Relaxed structures: NbOBrI2

One point defect at a time was put into NbOBrI2: O vacancy; Br vacancy; I vacancy (site 1 of 2). The perfect cell has 30 atoms. Its lattice was held, and the atoms relaxed.

A neutral O vacancy in NbOBrI2 (C2), 30-atom cell, spin-polarized, relaxed in r2SCAN+D3(BJ):
29
Lattice="7.232 -5.8613 0.1508 7.232 5.8613 0.1508 -6.1365 0 10.5541" pbc="T T T"
Br 5.582 -1.897 0.643
Br 5.55 2.162 0.654
Br 12.807 0.362 0.796
Nb 0.529 -0.019 1.894
Nb 7.774 -1.543 2.041
O 7.748 0.222 2.008
O 7.744 4.078 2.008
Nb 7.792 2.15 2.151
I 2.937 0.26 3.019
I 2.977 -3.705 3.114
I 10.183 -1.799 3.166
I -0.886 0.246 4.155
I 6.356 -1.83 4.297
I 6.331 2.141 4.386
I 2.024 -1.747 6.489
I 2.021 2.136 6.543
I 9.241 0.171 6.654
I -1.921 -1.745 7.663
I 5.368 -3.73 7.818
I 5.322 0.158 7.823
Nb 0.522 -1.932 8.665
O 0.562 -3.74 8.774
Nb 7.761 0.022 8.846
Nb 0.557 1.965 8.756
O 0.599 0.151 8.889
O 0.596 4.085 8.888
Br -4.467 0.346 10.107
Br 2.769 -1.901 10.258
Br 2.812 2.159 10.271

A neutral Br vacancy in NbOBrI2 (C2), 30-atom cell, spin-polarized, relaxed in r2SCAN+D3(BJ):
29
Lattice="7.232 -5.8613 0.1508 7.232 5.8613 0.1508 -6.1365 0 10.5541" pbc="T T T"
Br 5.722 -1.696 0.579
Br 5.59 2.18 0.616
Br 12.806 0.258 0.771
Nb 0.542 0.035 1.983
O 7.754 0.148 2.015
O 7.751 4.094 2.025
O 7.693 -3.672 2.077
Nb 7.794 1.976 2.131
Nb 7.632 -1.891 2.366
I 3.001 -3.689 3.023
I 10.204 -1.73 3.029
I 2.994 0.221 3.01
I -0.937 0.166 4.192
I 6.314 2.157 4.331
I 6.309 -1.773 4.6
I 1.973 -1.745 6.417
I 1.997 2.145 6.481
I 9.239 0.226 6.641
I -2.025 -1.781 7.528
I 5.353 -3.724 7.911
I 5.319 0.167 7.906
Nb 0.383 -1.898 8.565
Nb 0.6 1.968 8.73
O 0.604 -3.681 8.817
O 0.677 0.143 8.837
O 0.625 4.099 8.82
Nb 7.806 0.045 8.875
Br -4.45 0.29 10.093
Br 2.807 2.196 10.236

A neutral Br vacancy in NbOBrI2 (C2), 30-atom cell, spin-polarized, relaxed in rVV10:
29
Lattice="7.1301 -5.8623 0.1702 7.1301 5.8623 0.1702 -6.0219 0 10.5701" pbc="T T T"
Br 5.553 -1.724 0.61
Br 5.44 2.162 0.653
Br 12.559 0.236 0.825
Nb 0.566 0.086 1.988
O 7.672 0.135 2.03
O 7.632 -3.68 2.075
O 7.668 4.086 2.06
Nb 7.711 2.032 2.155
Nb 7.572 -1.848 2.392
I 3.048 -3.703 3.071
I 3.042 0.202 3.062
I 10.147 -1.748 3.153
I -0.904 0.173 4.256
I 6.24 2.138 4.42
I 6.236 -1.773 4.65
I 1.962 -1.756 6.422
I 1.983 2.122 6.446
I 9.12 0.223 6.628
I -2.044 -1.78 7.512
I 5.216 -3.717 7.905
I 5.193 0.154 7.91
Nb 0.355 -1.853 8.583
O 0.606 -3.675 8.848
Nb 0.59 2.018 8.762
O 0.626 4.083 8.839
O 0.666 0.121 8.87
Nb 7.705 0.082 8.93
Br -4.28 0.266 10.085
Br 2.87 2.173 10.251

A neutral I vacancy (site 1 of 2) in NbOBrI2 (C2), 30-atom cell, spin-polarized, relaxed in r2SCAN+D3(BJ):
29
Lattice="7.232 -5.8613 0.1508 7.232 5.8613 0.1508 -6.1365 0 10.5541" pbc="T T T"
Br 5.525 2.205 0.642
Br 5.483 -1.68 0.676
Br 12.755 0.227 0.774
Nb 7.961 -1.89 1.547
O 7.722 -3.622 1.888
Nb 0.492 0.029 1.993
O 7.664 0.119 2.044
O 7.667 4.104 2.105
Nb 7.687 1.935 2.188
I 2.887 -3.696 3.085
I 10.127 -1.704 3.147
I 2.921 0.234 3.066
I -0.968 0.383 4.194
I 6.229 2.141 4.392
I 1.879 -1.762 6.473
I 2.072 2.138 6.552
I 9.3 0.205 6.699
I -1.867 -1.766 7.694
I 5.412 -3.747 7.801
I 5.395 0.2 7.776
Nb 0.598 1.982 8.749
Nb 0.557 -1.928 8.844
O 0.624 -3.739 8.941
Nb 7.807 0.031 8.883
O 0.661 0.18 8.94
O 0.609 4.084 8.861
Br 3.083 -1.801 9.97
Br -4.444 0.18 10.137
Br 2.772 2.214 10.331

A neutral I vacancy (site 1 of 2) in NbOBrI2 (C2), 30-atom cell, spin-polarized, relaxed in rVV10:
29
Lattice="7.1301 -5.8623 0.1702 7.1301 5.8623 0.1702 -6.0219 0 10.5701" pbc="T T T"
Br 5.334 -1.708 0.709
Br 5.379 2.185 0.672
Br 12.507 0.204 0.828
Nb 7.854 -1.868 1.593
O 7.61 -3.644 1.951
Nb 0.493 0.063 2.016
O 7.563 0.105 2.082
O 7.57 4.089 2.141
Nb 7.591 1.975 2.225
I 2.931 -3.707 3.123
I 2.955 0.211 3.114
I 10.032 -1.728 3.238
I -0.953 0.338 4.279
I 6.15 2.14 4.488
I 1.911 -1.769 6.456
I 2.056 2.132 6.499
I 9.188 0.2 6.671
I -1.885 -1.768 7.685
I 5.289 -3.753 7.798
I 5.276 0.201 7.781
Nb 0.604 2.044 8.758
Nb 0.563 -1.864 8.862
Nb 7.718 0.093 8.917
O 0.622 4.082 8.873
O 0.64 -3.74 8.954
O 0.669 0.178 8.954
Br 3.136 -1.797 10.029
Br -4.286 0.167 10.144
Br 2.829 2.195 10.348
